Relaxed structures: Cmcm FeAl6(001) on Fm-3m Al(111)

4 cells of FeAl6(001) on 14 of Al(111), with [100] along [2-31]; the film is strained by +1.0% and +0.9% in the plane and −0.6% along its normal. The learned potential PET-MAD placed the film on the substrate, for up to three pairs of terminations. DFT then relaxed up to 6 Å on each side of the interface, with the rest of the substrate held and the rest of the film rigid, and the same atoms of each slab alone.

The interface (156 Al and 12 Fe atoms), relaxed in r2SCAN+rVV10:
168
Lattice="-1.4063 7.3076 0 -12.6571 -2.4359 0 0 0 38.4" pbc="T T F"
Al -11.252 -1.633 6.796
Al -12.659 0.803 6.796
Al -9.846 0.803 6.796
Al -7.033 0.803 6.796
Al -4.221 0.803 6.796
Al -1.408 0.803 6.796
Al -11.252 3.239 6.796
Al -8.44 3.239 6.796
Al -5.627 3.239 6.796
Al -2.814 3.239 6.796
Al -9.846 5.675 6.796
Al -7.033 5.675 6.796
Al -4.221 5.675 6.796
Al -1.408 5.675 6.796
Al -12.655 -0.816 9.114
Al -9.843 -0.816 9.114
Al -7.03 -0.816 9.114
Al -11.249 1.62 9.114
Al -8.436 1.62 9.114
Al -5.624 1.62 9.114
Al -2.811 1.62 9.114
Al -12.655 4.056 9.114
Al -9.843 4.056 9.114
Al -7.03 4.056 9.114
Al -4.217 4.056 9.114
Al -1.405 4.056 9.114
Al -5.624 6.492 9.114
Al -2.811 6.492 9.114
Al -11.251 0 11.411
Al -8.438 0 11.411
Al -5.625 0 11.411
Al -2.813 0 11.411
Al 0 0 11.411
Al -12.657 2.436 11.411
Al -9.844 2.436 11.411
Al -7.032 2.436 11.411
Al -4.219 2.436 11.411
Al -1.406 2.436 11.411
Al -11.251 4.872 11.411
Al -8.438 4.872 11.411
Al -5.625 4.872 11.411
Al -2.813 4.872 11.411
Al -11.251 -1.624 13.707
Al -8.438 -1.624 13.707
Al -12.657 0.812 13.707
Al -9.844 0.812 13.707
Al -7.032 0.812 13.707
Al -4.219 0.812 13.707
Al -1.406 0.812 13.707
Al -11.251 3.248 13.707
Al -8.438 3.248 13.707
Al -5.625 3.248 13.707
Al -2.813 3.248 13.707
Al -7.032 5.684 13.707
Al -4.219 5.684 13.707
Al -1.406 5.684 13.707
Al -9.849 -0.869 15.972
Al -12.667 -0.835 16.002
Al -6.994 -0.819 15.953
Al -4.21 -0.765 16.035
Al -11.199 1.592 15.973
Al -5.628 1.636 16.021
Al -2.784 1.631 16.013
Al -8.397 1.652 16.017
Al -12.612 4.047 16.012
Al -9.833 4.03 16.001
Al -7.012 4.037 16.021
Al -4.227 4.087 15.996
Al -1.421 4.065 16.016
Al -2.789 6.494 16.013
Al -8.453 -0.005 18.071
Al -8.543 4.938 18.145
Al -12.568 2.369 18.159
Al -4.257 2.512 18.181
Al -11.355 -0.066 18.256
Al -2.709 -0.027 18.316
Al -9.75 2.376 18.336
Al -1.48 2.549 18.342
Al -13.959 4.774 18.283
Al -5.766 5.001 18.27
Al -5.489 0.105 18.437
Al -11.265 4.929 18.475
Al -2.856 4.856 18.475
Al -7.065 2.413 18.588
Al -7.244 -0.161 20.344
Al -9.935 0.117 20.432
Al -1.061 0.997 20.368
Al -11.213 2.957 20.367
Al -4.821 3.98 20.393
Al -3.783 1.253 20.492
Al -7.576 4.35 20.509
Al -1.22 5.544 20.479
Fe -11.16 -2.078 20.806
Fe -2.373 3.318 20.837
Fe -8.662 2.161 20.878
Fe -6.21 6.335 20.884
Al -12.581 0.763 21.04
Al -10.156 5.125 21.234
Al -3.827 6.223 21.21
Al -6.317 2.042 21.356
Al -10.428 1.776 22.528
Al -4.041 2.955 22.63
Al -7.933 6.035 22.597
Al -1.608 7.239 22.559
Al -10.917 -0.799 22.957
Al -4.575 0.381 22.996
Al -8.127 0.786 23.009
Al -1.722 2.009 22.978
Al -8.464 3.444 22.999
Al -11.957 3.854 22.998
Al -2.116 4.664 22.973
Al -5.628 5.026 23
Al -12.459 1.266 23.939
Al -6.137 2.476 23.987
Al -10.01 5.532 23.96
Al -3.668 6.736 23.957
Al -6.636 0.023 25.225
Al -9.967 0.426 25.225
Al -0.307 1.24 25.225
Al -3.639 1.644 25.225
Fe -8.14 2.162 25.227
Al -10.503 3.067 25.225
Fe -1.812 3.38 25.227
Al -4.175 4.285 25.225
Al -7.506 4.689 25.225
Fe -12.008 5.207 25.227
Al -1.177 5.907 25.225
Fe -5.679 6.425 25.227
Al -12.5 1.329 26.544
Al -6.171 2.547 26.544
Al -10.039 5.591 26.544
Al -3.71 6.809 26.544
Al -11.129 -0.881 27.364
Al -4.8 0.337 27.364
Al -8.188 0.843 27.372
Al -1.859 2.061 27.372
Al -8.668 3.381 27.364
Al -12.055 3.887 27.372
Al -2.339 4.599 27.364
Al -5.727 5.105 27.372
Al -10.682 1.683 28.313
Al -4.353 2.901 28.313
Al -8.221 5.946 28.313
Al -1.892 7.164 28.313
Al -9.294 -0.452 29.541
Al -12.643 -0.072 29.492
Al -2.965 0.766 29.541
Al -6.314 1.146 29.492
Fe -8.667 2.074 29.481
Al -13.161 2.593 29.541
Fe -2.338 3.292 29.481
Al -6.832 3.811 29.541
Al -10.182 4.191 29.492
Fe -12.534 5.119 29.481
Al -3.853 5.409 29.492
Fe -6.206 6.336 29.481
Al -10.697 1.68 31.033
Al -4.369 2.898 31.033
Al -8.236 5.942 31.033
Al -1.907 7.16 31.033
Al -8.055 0.898 31.641
Al -1.726 2.116 31.641
Al -11.922 3.943 31.641
Al -5.594 5.16 31.641
Al -11.101 -0.846 31.659
Al -4.772 0.372 31.659
Al -8.64 3.417 31.659
Al -2.311 4.635 31.659

The strained slab of Cmcm FeAl6(001) alone (72 Al and 12 Fe atoms), relaxed in r2SCAN+rVV10:
84
Lattice="-1.4063 7.3076 0 -12.6571 -2.4359 0 0 0 25.6" pbc="T T F"
Al -10.63 1.664 6.785
Al -4.301 2.884 6.786
Al -8.168 5.928 6.785
Al -1.841 7.146 6.788
Al -9.268 -0.487 7.941
Al -12.62 -0.101 7.946
Al -2.94 0.732 7.943
Al -6.292 1.117 7.945
Al -13.136 2.559 7.943
Al -6.807 3.777 7.942
Al -10.16 4.162 7.944
Al -3.831 5.38 7.947
Fe -8.669 2.038 8.152
Fe -2.34 3.256 8.153
Fe -12.537 5.083 8.153
Fe -6.207 6.301 8.153
Al -10.62 1.661 9.408
Al -4.291 2.88 9.409
Al -8.159 5.924 9.407
Al -1.829 7.143 9.412
Al -11.111 -0.894 10.185
Al -4.785 0.323 10.185
Al -8.159 0.806 10.181
Al -1.83 2.024 10.182
Al -8.652 3.368 10.185
Al -12.024 3.851 10.181
Al -2.323 4.586 10.185
Al -5.698 5.069 10.182
Al -12.51 1.293 11.029
Al -6.182 2.511 11.029
Al -10.048 5.556 11.03
Al -3.721 6.774 11.029
Al -6.652 0 12.348
Al -9.984 0.403 12.348
Al -0.324 1.218 12.348
Al -3.655 1.621 12.348
Fe -8.157 2.14 12.349
Al -10.52 3.045 12.348
Fe -1.828 3.358 12.349
Al -4.191 4.263 12.348
Al -7.523 4.666 12.348
Fe -12.024 5.185 12.349
Al -1.194 5.884 12.348
Fe -5.696 6.403 12.349
Al -12.516 1.306 13.666
Al -6.188 2.524 13.666
Al -10.055 5.569 13.666
Al -3.727 6.787 13.666
Al -11.145 -0.904 14.487
Al -4.817 0.314 14.487
Al -8.204 0.82 14.495
Al -1.876 2.038 14.495
Al -8.684 3.359 14.487
Al -12.072 3.865 14.495
Al -2.356 4.577 14.487
Al -5.743 5.083 14.495
Al -10.699 1.661 15.435
Al -4.37 2.879 15.435
Al -8.238 5.923 15.435
Al -1.909 7.141 15.435
Al -12.659 -0.094 16.614
Al -6.331 1.123 16.614
Fe -8.684 2.051 16.603
Fe -2.355 3.269 16.603
Al -10.198 4.168 16.614
Fe -12.551 5.096 16.603
Al -3.87 5.386 16.614
Fe -6.222 6.314 16.603
Al -9.31 -0.474 16.663
Al -2.982 0.744 16.663
Al -13.178 2.571 16.663
Al -6.849 3.788 16.663
Al -10.714 1.657 18.156
Al -4.385 2.875 18.156
Al -8.252 5.92 18.156
Al -1.924 7.138 18.156
Al -11.117 -0.869 18.781
Al -4.789 0.349 18.781
Al -8.072 0.875 18.763
Al -1.743 2.093 18.763
Al -8.656 3.394 18.781
Al -11.939 3.92 18.763
Al -2.328 4.612 18.781
Al -5.611 5.138 18.763

The interface (156 Al and 12 Fe atoms), relaxed in r2SCAN+rVV10:
168
Lattice="-1.4063 7.3076 0 -12.6571 -2.4359 0 0 0 40.32" pbc="T T F"
Al -11.252 -1.633 7.391
Al -12.659 0.803 7.391
Al -9.846 0.803 7.391
Al -7.033 0.803 7.391
Al -4.221 0.803 7.391
Al -1.408 0.803 7.391
Al -11.252 3.239 7.391
Al -8.44 3.239 7.391
Al -5.627 3.239 7.391
Al -2.814 3.239 7.391
Al -9.846 5.675 7.391
Al -7.033 5.675 7.391
Al -4.221 5.675 7.391
Al -1.408 5.675 7.391
Al -12.655 -0.816 9.709
Al -9.843 -0.816 9.709
Al -7.03 -0.816 9.709
Al -11.249 1.62 9.709
Al -8.436 1.62 9.709
Al -5.624 1.62 9.709
Al -2.811 1.62 9.709
Al -12.655 4.056 9.709
Al -9.843 4.056 9.709
Al -7.03 4.056 9.709
Al -4.217 4.056 9.709
Al -1.405 4.056 9.709
Al -5.624 6.492 9.709
Al -2.811 6.492 9.709
Al -11.251 0 12.006
Al -8.438 0 12.006
Al -5.625 0 12.006
Al -2.813 0 12.006
Al 0 0 12.006
Al -12.657 2.436 12.006
Al -9.844 2.436 12.006
Al -7.032 2.436 12.006
Al -4.219 2.436 12.006
Al -1.406 2.436 12.006
Al -11.251 4.872 12.006
Al -8.438 4.872 12.006
Al -5.625 4.872 12.006
Al -2.813 4.872 12.006
Al -11.251 -1.624 14.302
Al -8.438 -1.624 14.302
Al -12.657 0.812 14.302
Al -9.844 0.812 14.302
Al -7.032 0.812 14.302
Al -4.219 0.812 14.302
Al -1.406 0.812 14.302
Al -11.251 3.248 14.302
Al -8.438 3.248 14.302
Al -5.625 3.248 14.302
Al -2.813 3.248 14.302
Al -7.032 5.684 14.302
Al -4.219 5.684 14.302
Al -1.406 5.684 14.302
Al -12.66 -0.793 16.619
Al -9.811 -0.823 16.589
Al -7.041 -0.829 16.584
Al -11.263 1.643 16.588
Al -8.438 1.614 16.614
Al -5.599 1.625 16.596
Al -2.803 1.661 16.597
Al -9.829 4.04 16.618
Al -12.668 4.088 16.607
Al -6.992 4.061 16.605
Al -4.222 4.078 16.61
Al -1.394 4.066 16.608
Al -5.618 6.486 16.62
Al -2.808 6.541 16.584
Al -11.212 -0.036 18.786
Al -5.709 0.019 18.793
Al -8.403 4.817 18.837
Al -2.837 4.97 18.789
Al -2.865 0.089 18.865
Al -9.918 2.37 18.909
Al -7.028 2.421 18.871
Al -12.697 2.496 18.911
Al -4.17 2.51 18.884
Al -11.234 4.834 18.918
Al -8.442 -0.014 18.988
Al -0.046 0.038 18.975
Al -1.368 2.498 18.992
Al -5.643 4.929 19.097
Al -11.175 -1.489 21.102
Al -4.616 -0.151 21.115
Al -12.043 1.015 21.058
Al -5.527 2.38 21.136
Al -8.528 3.015 21.073
Al -2.653 3.78 21.117
Al -9.62 5.458 21.098
Al -3.109 6.421 21.101
Al -7.456 0.594 21.638
Al -11.368 3.493 21.588
Al -1.26 1.628 21.748
Al -5.162 4.806 21.907
Al -9.975 1.472 23.011
Fe -11.847 -0.3 23.142
Fe -9.375 4 23.137
Al -13.856 4.458 23.106
Al -7.564 5.755 23.073
Fe -5.49 0.919 23.179
Al -13.398 1.79 23.247
Al -3.685 2.618 23.247
Fe -3.038 5.143 23.201
Al -9.525 -1.193 23.323
Al -3.119 -0.027 23.324
Al -7.003 3.085 23.31
Al -11.402 3.564 24.341
Al -7.544 0.55 24.362
Al -1.154 1.731 24.443
Al -4.996 4.796 24.539
Al -11.388 -1.581 25.331
Al -5.084 -0.363 25.329
Al -11.776 1.013 25.291
Al -5.489 2.197 25.342
Al -8.958 2.69 25.31
Al -9.325 5.267 25.303
Al -2.97 6.482 25.334
Al -2.555 3.9 25.353
Al -9.351 0.124 26.16
Al -3.023 1.342 26.16
Al -13.219 3.168 26.16
Al -6.89 4.386 26.16
Al -6.85 -0.75 27.479
Fe -11.32 -0.251 27.48
Al -0.522 0.468 27.479
Fe -4.992 0.967 27.48
Al -7.333 1.902 27.479
Al -10.718 2.295 27.479
Al -1.004 3.12 27.479
Al -4.389 3.513 27.479
Fe -8.859 4.012 27.48
Al -11.2 4.947 27.479
Fe -2.531 5.23 27.48
Al -4.872 6.165 27.479
Al -9.367 0.131 28.804
Al -3.039 1.349 28.804
Al -13.235 3.176 28.804
Al -6.906 4.394 28.804
Al -11.335 -1.579 29.621
Al -5.007 -0.361 29.621
Al -11.817 0.992 29.628
Al -5.489 2.21 29.628
Al -8.874 2.684 29.621
Al -2.546 3.902 29.621
Al -9.356 5.255 29.628
Al -3.028 6.473 29.628
Al -7.452 0.504 30.395
Al -1.123 1.722 30.395
Al -11.319 3.549 30.395
Al -4.991 4.767 30.395
Fe -11.833 -0.343 31.658
Fe -5.504 0.875 31.658
Fe -9.371 3.92 31.658
Fe -3.043 5.138 31.658
Al -9.444 -1.26 31.844
Al -3.115 -0.042 31.844
Al -9.957 1.399 31.848
Al -13.311 1.785 31.844
Al -3.629 2.617 31.848
Al -6.983 3.003 31.844
Al -13.825 4.444 31.848
Al -7.496 5.662 31.848
Al -7.446 0.502 33.007
Al -1.118 1.72 33.007
Al -11.314 3.547 33.007
Al -4.985 4.765 33.007

The strained slab of Cmcm FeAl6(001) alone (72 Al and 12 Fe atoms), relaxed in r2SCAN+rVV10:
84
Lattice="-1.4063 7.3076 0 -12.6571 -2.4359 0 0 0 25.6" pbc="T T F"
Al -11.103 -1.345 6.844
Al -4.774 -0.127 6.844
Al -12.009 1.095 6.758
Al -5.682 2.313 6.757
Al -8.642 2.917 6.844
Al -2.312 4.136 6.844
Al -9.549 5.358 6.758
Al -3.22 6.576 6.757
Al -7.565 0.523 7.46
Al -1.237 1.741 7.46
Al -11.433 3.568 7.46
Al -5.104 4.786 7.46
Al -10.038 1.469 8.807
Al -3.709 2.687 8.807
Al -13.906 4.513 8.807
Al -7.577 5.731 8.807
Al -9.496 -1.22 9.044
Fe -11.852 -0.288 9.01
Al -3.168 -0.002 9.044
Fe -5.523 0.93 9.01
Al -13.364 1.825 9.044
Al -7.035 3.042 9.044
Fe -9.391 3.975 9.01
Fe -3.062 5.192 9.01
Al -7.543 0.535 10.179
Al -1.215 1.753 10.179
Al -11.411 3.58 10.179
Al -5.083 4.798 10.179
Al -11.429 -1.575 11.114
Al -5.1 -0.357 11.114
Al -11.79 1.001 11.104
Al -5.462 2.219 11.104
Al -8.968 2.688 11.114
Al -2.639 3.906 11.114
Al -9.329 5.263 11.104
Al -3.001 6.481 11.104
Al -9.357 0.123 11.949
Al -3.028 1.341 11.949
Al -13.224 3.168 11.949
Al -6.896 4.386 11.949
Al -6.856 -0.751 13.268
Fe -11.326 -0.251 13.269
Al -0.527 0.467 13.268
Fe -4.997 0.967 13.269
Al -7.338 1.901 13.268
Al -10.723 2.294 13.268
Al -1.01 3.119 13.268
Al -4.394 3.512 13.268
Fe -8.865 4.012 13.269
Al -11.206 4.946 13.268
Fe -2.536 5.229 13.269
Al -4.877 6.164 13.268
Al -9.373 0.13 14.593
Al -3.044 1.348 14.593
Al -13.24 3.175 14.593
Al -6.912 4.393 14.593
Al -11.341 -1.579 15.41
Al -5.012 -0.361 15.41
Al -11.823 0.992 15.417
Al -5.494 2.21 15.417
Al -8.88 2.684 15.41
Al -2.551 3.902 15.41
Al -9.362 5.255 15.417
Al -3.033 6.473 15.417
Al -7.457 0.504 16.184
Al -1.129 1.722 16.184
Al -11.325 3.549 16.184
Al -4.996 4.767 16.184
Fe -11.838 -0.343 17.447
Fe -5.51 0.875 17.447
Fe -9.377 3.92 17.447
Fe -3.048 5.138 17.447
Al -9.449 -1.26 17.633
Al -3.121 -0.042 17.633
Al -9.963 1.398 17.637
Al -13.317 1.785 17.633
Al -3.634 2.616 17.637
Al -6.988 3.003 17.633
Al -13.83 4.443 17.637
Al -7.502 5.661 17.637
Al -7.452 0.502 18.796
Al -1.123 1.719 18.796
Al -11.319 3.546 18.796
Al -4.991 4.764 18.796

The interface (156 Al and 12 Fe atoms), relaxed in r2SCAN+rVV10:
168
Lattice="-1.4063 7.3076 0 -12.6571 -2.4359 0 0 0 38.4" pbc="T T F"
Al -11.252 -1.633 6.78
Al -12.659 0.803 6.78
Al -9.846 0.803 6.78
Al -7.033 0.803 6.78
Al -4.221 0.803 6.78
Al -1.408 0.803 6.78
Al -11.252 3.239 6.78
Al -8.44 3.239 6.78
Al -5.627 3.239 6.78
Al -2.814 3.239 6.78
Al -9.846 5.675 6.78
Al -7.033 5.675 6.78
Al -4.221 5.675 6.78
Al -1.408 5.675 6.78
Al -12.655 -0.816 9.098
Al -9.843 -0.816 9.098
Al -7.03 -0.816 9.098
Al -11.249 1.62 9.098
Al -8.436 1.62 9.098
Al -5.624 1.62 9.098
Al -2.811 1.62 9.098
Al -12.655 4.056 9.098
Al -9.843 4.056 9.098
Al -7.03 4.056 9.098
Al -4.217 4.056 9.098
Al -1.405 4.056 9.098
Al -5.624 6.492 9.098
Al -2.811 6.492 9.098
Al -11.251 0 11.395
Al -8.438 0 11.395
Al -5.625 0 11.395
Al -2.813 0 11.395
Al 0 0 11.395
Al -12.657 2.436 11.395
Al -9.844 2.436 11.395
Al -7.032 2.436 11.395
Al -4.219 2.436 11.395
Al -1.406 2.436 11.395
Al -11.251 4.872 11.395
Al -8.438 4.872 11.395
Al -5.625 4.872 11.395
Al -2.813 4.872 11.395
Al -11.251 -1.624 13.691
Al -8.438 -1.624 13.691
Al -12.657 0.812 13.691
Al -9.844 0.812 13.691
Al -7.032 0.812 13.691
Al -4.219 0.812 13.691
Al -1.406 0.812 13.691
Al -11.251 3.248 13.691
Al -8.438 3.248 13.691
Al -5.625 3.248 13.691
Al -2.813 3.248 13.691
Al -7.032 5.684 13.691
Al -4.219 5.684 13.691
Al -1.406 5.684 13.691
Al -11.213 1.629 15.95
Al -12.699 -0.839 16.001
Al -9.825 -0.822 15.961
Al -7.004 -0.786 15.959
Al -5.592 1.618 15.973
Al -2.811 1.641 16.021
Al -8.433 1.653 15.968
Al -1.392 4.026 16.014
Al -12.661 4.064 15.988
Al -9.837 4.061 16.004
Al -7.013 4.103 15.995
Al -4.242 4.066 16.034
Al -5.606 6.492 16.034
Al -2.789 6.471 15.983
Al -11.315 0.001 18.121
Al -2.74 -0.027 18.212
Al -8.376 0.057 18.178
Al -12.563 2.424 18.17
Al -6.962 2.44 18.161
Al -8.45 4.965 18.235
Al -4.215 2.436 18.337
Al -2.837 4.813 18.27
Al -11.243 4.87 18.286
Al -5.596 0.019 18.357
Al -9.803 2.487 18.391
Al -1.405 7.263 18.37
Al -1.396 2.4 18.503
Al -5.622 4.853 18.553
Al -9.912 -0.484 20.205
Al -7.719 3.634 20.367
Al -1.296 5.099 20.365
Al -3.907 0.704 20.491
Al -3.827 5.813 20.718
Al -12.36 0.435 20.753
Al -6.379 1.465 20.767
Al -3.062 3.188 20.785
Al -10.101 4.59 20.848
Al -7.089 6.12 20.838
Al -11.682 -2.247 20.913
Al -9.503 1.911 21.023
Al -1.543 1.011 21.44
Al -5.559 3.973 21.629
Al -11.918 2.833 21.833
Al -8.095 -0.274 21.874
Fe -12.396 -1.037 23.013
Fe -6.068 0.154 23.028
Al -4.232 1.911 22.999
Al -1.24 3.505 22.992
Fe -3.616 4.42 22.968
Al -1.803 6.194 22.951
Al -5.135 6.52 23.008
Al -10.578 0.672 23.114
Al -7.565 2.279 23.087
Fe -9.925 3.231 23.097
Al -8.077 4.934 23.075
Al -11.432 5.34 23.155
Al -1.784 1.003 24.188
Al -5.568 4.05 24.307
Al -11.876 2.85 24.434
Al -7.96 -0.192 24.468
Al -11.961 -2.287 25.182
Al -12.394 0.257 25.182
Al -5.966 1.509 25.183
Al -9.417 1.98 25.212
Al -3.096 3.195 25.162
Al -9.851 4.545 25.218
Al -3.545 5.762 25.151
Al -6.925 6.235 25.189
Al -9.874 -0.586 26.044
Al -3.545 0.632 26.044
Al -7.413 3.676 26.044
Al -1.084 4.894 26.044
Fe -11.848 -0.967 27.32
Fe -5.52 0.251 27.32
Al -7.871 1.179 27.314
Al -1.542 2.397 27.314
Fe -9.387 3.296 27.32
Al -11.738 4.223 27.314
Fe -3.059 4.514 27.32
Al -5.41 5.442 27.314
Al -11.238 1.569 27.377
Al -4.91 2.787 27.377
Al -8.777 5.832 27.377
Al -2.449 7.05 27.377
Al -9.877 -0.588 28.727
Al -3.548 0.63 28.727
Al -7.415 3.674 28.727
Al -1.087 4.892 28.727
Al -12.42 0.223 29.46
Al -6.091 1.441 29.46
Al -9.425 1.96 29.463
Al -3.096 3.178 29.463
Al -9.959 4.486 29.46
Al -13.292 5.005 29.463
Al -3.63 5.704 29.46
Al -6.964 6.223 29.463
Al -8.098 -0.271 30.64
Al -1.77 0.947 30.64
Al -11.966 2.773 30.64
Al -5.637 3.991 30.64
Fe -12.289 -1.062 31.441
Fe -5.961 0.156 31.441
Fe -9.828 3.201 31.441
Fe -3.499 4.419 31.441
Al -10.596 0.732 31.656
Al -4.267 1.95 31.656
Al -7.599 2.15 31.675
Al -1.271 3.368 31.675
Al -8.134 4.995 31.656
Al -11.467 5.194 31.675
Al -1.806 6.212 31.656
Al -5.138 6.412 31.675

The strained slab of Cmcm FeAl6(001) alone (72 Al and 12 Fe atoms), relaxed in r2SCAN+rVV10:
84
Lattice="-1.4063 7.3076 0 -12.6571 -2.4359 0 0 0 25.6" pbc="T T F"
Al -10.168 -0.515 6.989
Al -3.839 0.704 6.99
Al -7.706 3.748 6.989
Al -1.375 4.967 6.982
Al -12.621 0.305 7.639
Al -6.292 1.522 7.64
Al -10.159 4.567 7.639
Al -3.828 5.785 7.64
Al -9.435 1.93 7.696
Al -3.104 3.149 7.697
Al -13.303 4.974 7.696
Al -6.974 6.193 7.697
Al -8.071 -0.273 8.545
Al -1.742 0.945 8.545
Al -11.939 2.772 8.545
Al -5.609 3.99 8.544
Fe -12.423 -1.078 9.875
Fe -6.094 0.14 9.875
Al -10.589 0.662 9.854
Al -4.261 1.88 9.854
Al -7.619 2.252 9.912
Fe -9.962 3.185 9.874
Al -1.29 3.47 9.912
Fe -3.634 4.403 9.876
Al -8.128 4.924 9.855
Al -11.486 5.297 9.912
Al -1.8 6.142 9.854
Al -5.158 6.514 9.912
Al -8.05 -0.23 11.189
Al -1.721 0.988 11.189
Al -11.918 2.815 11.189
Al -5.59 4.033 11.189
Al -12.354 0.255 12.011
Al -6.026 1.473 12.011
Al -9.46 1.948 12.019
Al -3.132 3.166 12.019
Al -9.893 4.518 12.011
Al -13.328 4.993 12.019
Al -3.565 5.736 12.011
Al -6.999 6.211 12.019
Al -9.896 -0.611 12.865
Al -3.568 0.607 12.865
Al -7.435 3.652 12.865
Al -1.107 4.87 12.865
Fe -11.871 -0.992 14.141
Fe -5.542 0.226 14.141
Al -7.893 1.154 14.135
Al -1.565 2.372 14.135
Fe -9.409 3.271 14.141
Al -11.761 4.199 14.135
Fe -3.081 4.489 14.141
Al -5.432 5.417 14.135
Al -11.261 1.545 14.197
Al -4.932 2.763 14.197
Al -8.8 5.808 14.197
Al -2.471 7.026 14.197
Al -9.899 -0.613 15.548
Al -3.57 0.605 15.548
Al -7.438 3.65 15.548
Al -1.109 4.868 15.548
Al -12.442 0.199 16.281
Al -6.114 1.417 16.281
Al -9.447 1.936 16.284
Al -3.119 3.154 16.284
Al -9.981 4.462 16.281
Al -13.315 4.981 16.284
Al -3.652 5.679 16.281
Al -6.986 6.198 16.284
Al -8.121 -0.296 17.461
Al -1.792 0.922 17.461
Al -11.988 2.749 17.461
Al -5.66 3.967 17.461
Fe -12.312 -1.086 18.262
Fe -5.983 0.132 18.262
Fe -9.851 3.177 18.262
Fe -3.522 4.395 18.262
Al -10.618 0.707 18.477
Al -4.289 1.925 18.477
Al -7.622 2.125 18.496
Al -1.293 3.343 18.496
Al -8.157 4.97 18.477
Al -11.489 5.17 18.496
Al -1.828 6.188 18.477
Al -5.161 6.388 18.496
